Relaxed structures: amorphous Ta50Bi40Ti10 oxide

A learned potential made each cell by melting and quenching, and DFT then relaxed it at 0 K.

A cell of the glass, with its volume free (Bi13O68Ta17Ti3), relaxed in r2SCAN+rVV10:
101
Lattice="11.3211 0 0 0 11.3211 0 0 0 11.3211" pbc="T T T"
Ti 11.059 8.924 0.099
Ta 1.754 11.281 0.094
O 8.38 11.279 0.072
Bi 7.964 2.128 0.238
O 5.773 1.073 0.452
O 7.407 9.115 0.451
O 2.153 4.052 0.645
Ta 0.791 5.782 0.693
O 1.669 9.307 1.005
O 8.428 6.27 1.173
O 2.48 6.66 1.177
Bi 4.262 5.032 1.43
O 11.02 7.28 1.407
O 4.41 8.781 1.494
O 10.162 9.716 1.47
O 9.123 3.512 1.733
O 1.363 0.545 1.792
Bi 6.379 7.756 1.777
Ta 8.351 10.358 1.924
Bi 0.156 2.786 2.067
O 6.369 4.899 2.228
Ta 2.768 8.377 2.235
Bi 4.955 0.477 2.332
O 0.341 4.929 2.324
O 8.471 0.971 2.383
Ta 8.209 4.922 2.507
O 3.849 3.426 2.633
O 6.52 10.456 2.63
O 8.18 8.562 2.822
O 6.212 2.164 2.955
O 4.184 6.603 3.198
Bi 10.149 7.896 3.318
O 2.881 9.921 3.438
O 1.615 2.452 3.703
O 1.62 7.557 3.73
O 9.116 6.01 3.798
O 9.486 10.497 3.77
O 10.387 2.187 3.913
Ta 9.115 0.931 4.255
Bi 1.362 11.084 4.294
Ta 3.115 3.269 4.364
O 7.8 3.943 4.364
Ta 6.276 2.881 4.643
O 4.429 1.671 4.68
O 5.038 4.392 4.884
Ti 4.381 6.217 4.93
O 2.628 4.979 5.054
O 7.5 1.446 5.25
O 0.479 9.311 5.312
O 10.928 6.65 5.543
O 5.917 7.064 5.469
Ta 1.237 7.512 5.599
Bi 9.542 4.968 5.912
O 3.253 7.58 5.888
O 0.145 3.831 5.982
O 2.61 11.195 6.102
O 9.704 0.424 6.153
O 2.709 2.581 6.237
O 8.251 8.922 6.162
Ta 4.164 0.868 6.528
O 5.283 10.777 6.614
O 5.643 2.547 6.754
Ta 1.626 3.984 6.999
Ta 7.055 7.698 6.951
Bi 10.043 9.781 7.015
O 1.705 5.903 7.152
O 8.06 6.226 7.197
O 0.864 8.238 7.528
Bi 3.568 9.002 7.539
Bi 8.099 1.397 7.55
O 9.327 3.181 7.678
O 5.245 7.692 7.96
O 3.305 3.947 8.334
O 4.115 1.239 8.453
O 10.702 5.67 8.546
Ta 5.159 3.205 8.556
O 5.901 4.878 8.597
O 8.855 10.913 8.637
O 0.834 3.343 8.666
Ta 0.965 6.775 8.808
O 7.519 8.436 8.762
O 2.798 7.751 9.106
O 6.455 2.06 9.432
Ta 10.089 3.75 9.424
Bi 4.539 6.391 9.575
O 6.131 10.602 9.64
O 1.938 5.441 9.969
Ta 7.937 9.873 9.992
O 8.436 4.376 10.087
Ti 5.072 0.607 10.154
Ta 2.317 3.453 10.151
O 9.789 2.11 10.252
Bi 8.28 6.519 10.345
O 9.579 8.81 10.315
O 4.209 3.119 10.422
O 0.414 10.403 10.436
O 0.407 7.33 10.535
O 1.659 1.71 10.598
O 3.581 11.079 10.916
O 11.058 4.508 10.982
O 6.178 6.747 10.978

A cell of the glass, with its volume free (Bi14O67Ta16Ti3), relaxed in r2SCAN+rVV10:
100
Lattice="11.4687 0 0 0 11.4687 0 0 0 11.4687" pbc="T T T"
O 8.278 9.845 0.212
Bi 3.657 0.729 0.428
Ta 11.154 3.742 0.39
Ta 6.049 6.028 0.622
O 7.891 6.465 0.595
O 6.465 3.933 0.727
O 5.505 7.885 0.744
O 10.417 7.99 0.675
O 3.347 10.055 0.765
O 1.388 0.447 0.932
O 9.622 2.744 0.894
O 5.939 10.802 1.314
O 10.717 5.293 1.381
Bi 9.123 0.783 1.615
Bi 1.118 8.647 1.746
Ti 4.542 9.132 1.736
O 0.904 3.235 1.752
O 10.973 10.26 1.872
Bi 9.398 6.764 2.106
O 5.787 5.606 2.467
O 7.008 1.63 2.564
Ta 6.551 3.523 2.608
Ta 0.76 0.092 2.688
O 4.159 1.035 2.722
O 3.313 8.022 2.658
O 10.713 1.194 3.092
O 0.036 7.562 3.238
Ta 5.918 0.098 3.34
O 4.873 9.918 3.414
O 1.696 10.07 3.401
O 7.915 4.28 3.508
O 1.762 1.481 3.63
O 5.029 3.378 3.7
Bi 0.406 3.224 3.79
O 7.394 10.532 4.012
Ta 3.642 1.996 4.4
O 2.46 3.668 4.391
O 6.687 7.745 4.667
Bi 5.847 5.757 4.808
Bi 3.356 8.711 4.755
O 5.386 0.991 4.857
O 9.537 7.104 4.983
O 0.75 5.489 5.088
Ta 0.056 7.176 5.113
O 3.806 6.541 5.229
Ta 7.346 9.308 5.541
O 2.941 0.557 5.58
O 9.413 2.048 5.704
O 1.388 8.334 5.666
O 0.148 11.372 5.935
O 3.979 2.986 6.141
O 9.035 10.025 6.088
Bi 2.702 4.885 6.227
O 7.684 5.191 6.233
O 5.914 10.002 6.406
O 6.71 2.77 6.647
Ta 8.537 3.349 6.708
Ta 8.954 6.51 6.726
Ta 1.704 0.236 6.938
Bi 9.789 0.285 7.02
O 9.966 4.738 7.03
O 10.906 7.164 7.083
O 7.813 7.991 7.175
O 5.102 4.955 7.47
O 1.505 2.002 7.593
Ta 5.139 2.697 7.743
O 2.513 10.221 7.748
O 4.732 0.898 7.821
O 0.851 4.4 8.288
Bi 4.802 10.289 8.345
O 8.78 2.662 8.381
Bi 0.303 8.711 8.587
O 0.204 11.382 8.599
O 9.079 6.359 8.703
O 5.503 7.667 8.678
Ti 10.821 5.451 8.776
O 3.512 3.429 8.887
Ta 4.917 5.963 9.043
O 3.023 6.423 8.974
Ta 1.744 3.014 9.247
O 7.005 10.172 9.295
O 6.061 2.916 9.368
Bi 7.715 7.949 9.479
O 9.811 9.078 9.517
O 0.364 6.809 9.629
O 2.319 1.082 10.019
O 6.58 5.646 10.067
O 10.32 4.554 10.223
Ta 0.557 0.28 10.435
O 0.163 2.261 10.407
Bi 7.823 3.413 10.37
O 5.006 11.321 10.401
O 0.613 9.78 10.721
O 1.568 4.278 10.87
Bi 2.202 6.29 10.893
O 4.353 5.66 11.047
Ta 6.814 11.011 11.012
O 7.605 1.203 11.106
O 10.261 0.122 11.209
Ti 10.086 9.576 11.313

A cell of the glass, with its volume free (Bi12O66Ta16Ti4), relaxed in r2SCAN+rVV10:
98
Lattice="11.2226 0 0 0 11.2226 0 0 0 11.2226" pbc="T T T"
O 8.747 4.425 0.011
O 6.204 5.858 0.038
Bi 8.71 2.255 0.11
Ta 5.296 2.649 0.187
Bi 10.858 5.178 0.249
O 8.942 6.909 0.186
O 1.76 7.04 0.567
Bi 4.698 8.55 0.696
Bi 2.562 0.425 0.847
O 6.702 1.156 0.785
O 0.97 10.08 1.032
O 1.872 4.459 1.071
O 10.597 8.309 1.341
O 6.295 3.684 1.631
O 4.285 2.004 1.744
O 4.171 6.03 1.681
Ta 6.924 10.835 1.839
Ti 6.092 5.446 1.879
O 7.6 8.935 1.929
Ti 8.744 7.594 1.974
Ta 1.27 8.209 2.031
O 2.964 9.042 1.973
O 1.385 1.809 2.295
O 10.821 4.357 2.299
O 8.742 0.138 2.394
O 7.695 6.143 2.405
O 5.205 10.17 2.441
Ta 1.403 3.555 2.776
O 1.854 6.735 3.215
O 6.659 0.741 3.527
O 3.128 4.064 3.467
Bi 5.019 2.638 3.626
Ti 3.571 6.19 3.573
O 5.581 5.339 3.745
O 9.67 7.647 3.673
O 0.769 9.191 3.688
O 4.405 7.762 3.982
Bi 3.716 9.818 4.028
Ta 8.485 0.707 4.299
Bi 9.819 4.549 4.361
O 9.001 2.505 4.481
O 0.537 3.523 4.532
O 3.821 1.202 4.586
Ta 10.314 9.206 4.598
O 8.403 9.825 4.563
O 10.378 0.054 4.786
O 3.784 5.699 5.467
O 7.771 5.513 5.57
Ta 5.899 5.55 5.623
O 4.774 10.476 5.917
O 1.911 0.011 5.97
Bi 0.369 1.52 5.998
O 7.616 0.578 6.078
Bi 6.901 9.73 6.183
O 5.426 3.897 6.288
O 10.724 8.648 6.272
Ta 3.655 0.848 6.485
O 10.284 5.034 6.613
O 2.87 2.636 6.691
Ti 3.395 4.474 6.784
O 1.725 5.27 6.948
O 5.826 7.056 6.857
Bi 8.833 6.5 7.317
O 3.036 7.995 7.563
Bi 1.226 9.642 7.673
O 4.98 1.267 7.818
O 8.277 9.539 7.881
O 0.094 0.389 7.965
Bi 7.203 2.039 8.092
O 0.307 2.987 8.106
Ta 0.37 4.858 8.126
O 4.15 5.375 8.166
O 3.159 10.897 8.152
Ta 4.486 7.312 8.315
O 7.746 5.106 8.521
O 5.393 9.123 8.741
O 10.31 5.967 9.034
O 6.687 0.093 9.054
O 9.112 1.8 9.243
Ta 4.685 10.965 9.315
Ta 0.009 1.597 9.543
O 7.279 7.547 9.466
Ta 7.41 9.448 9.537
O 0.267 9.104 9.613
O 1.639 5.156 9.694
O 6.748 2.898 10.135
O 3.96 7.035 10.191
O 1.666 1.152 10.255
Ta 7.782 5.819 10.313
O 4.394 1.252 10.462
O 10.931 3.107 10.727
O 3.624 9.981 10.655
O 8.795 9.603 10.766
O 10.459 0.378 10.897
O 4.155 4.072 10.881
Ta 2.915 5.546 11.085
Ta 10.689 9.732 11.107
O 6.229 10.011 11.155

A cell of the glass, with its volume free (Bi14O67Ta16Ti3), relaxed in r2SCAN+rVV10:
100
Lattice="11.1194 0 0 0 11.1194 0 0 0 11.1194" pbc="T T T"
O 8.051 10.156 0.018
O 9.899 3.642 0.108
O 10.427 8.337 0.371
O 1.294 2.105 0.451
Bi 2.842 4.143 0.647
O 2.333 7.912 0.717
O 5.546 10.235 0.687
O 0.788 5.148 0.769
O 6.71 1.469 0.855
O 1.306 10.572 1.061
O 3.946 0.98 1.328
O 9.002 5.888 1.321
O 7.09 7.855 1.275
O 10.014 1.149 1.442
Ti 6.678 3.209 1.588
Ta 0.721 1.117 1.931
O 3.883 5.774 1.853
O 6.411 5.041 2.036
Bi 4.075 7.916 2.026
Bi 0.563 8.707 2.112
Bi 10.175 4.242 2.256
O 4.97 3.113 2.462
Ta 8.549 7.367 2.572
Bi 7.679 10.893 2.576
O 8.125 3.021 2.653
O 9.258 9.065 2.722
O 2.355 1.994 2.893
Ta 4.293 1.231 3.268
Ta 4.927 4.931 3.35
O 10.267 6.598 3.412
O 0.292 10.68 3.35
O 6.139 1.078 3.631
O 0.089 2.142 3.643
O 2.558 7.693 3.584
O 6.482 9.439 3.806
O 3.672 10.631 3.844
O 3.275 4.293 4.051
O 4.909 6.823 4.11
O 7.573 6.994 4.086
O 8.831 0.569 4.28
O 0.773 4.499 4.268
Ta 1.902 2.934 4.611
O 9.157 4.564 4.698
Ta 10.675 0.479 4.834
Bi 7.985 2.729 4.924
O 6.055 4.319 4.878
O 3.785 1.998 4.958
Ta 6.34 8.152 5.112
Ta 10.639 5.663 5.196
O 1.453 0.954 5.339
Ta 3.142 7.364 5.339
O 1.48 6.456 5.928
O 4.605 8.599 5.86
O 2.098 8.985 5.877
Bi 3.134 10.897 5.891
O 10.058 2.056 6.017
O 10.045 7.235 6.183
O 10.63 10.312 6.24
O 4.034 5.706 6.258
O 6.613 6.507 6.413
O 1.692 3.204 6.523
O 7.362 9.032 6.501
Ta 5.726 4.859 6.733
O 10.656 4.68 6.884
O 6.616 3.107 7.189
Bi 0.81 8.082 7.52
Bi 6.477 11.038 7.487
Ta 10.913 2.867 7.566
Bi 8.418 7.338 7.647
O 8.459 0.362 7.845
Bi 2.495 4.987 7.824
O 0.428 1.021 8.032
O 4.407 3.851 8.015
Ti 10.106 10.876 7.954
O 3.015 7.321 8.051
O 9.832 9.017 8.443
O 6.49 5.141 8.642
O 9.478 2.808 8.696
Ta 5.942 3.291 9.139
O 6.166 9.742 9.063
O 0.834 3.764 9.161
O 6.313 1.375 9.259
O 0.889 6.542 9.449
O 1.848 9.133 9.437
O 9.345 5.742 9.56
O 3.854 0.182 9.674
O 7.973 7.982 9.891
O 10.326 10.928 9.937
Ta 2.875 7.497 9.977
Bi 1.649 0.131 10.053
Ta 10.987 5.035 10.196
O 3.183 5.544 10.152
Ti 9.453 9.258 10.363
O 4.615 2.839 10.528
O 4.733 7.888 10.535
Bi 8.963 1.724 10.657
Ta 6.439 8.949 10.743
O 7.113 3.634 10.768
Bi 7.541 5.849 10.795
Ta 5.035 0.839 10.949
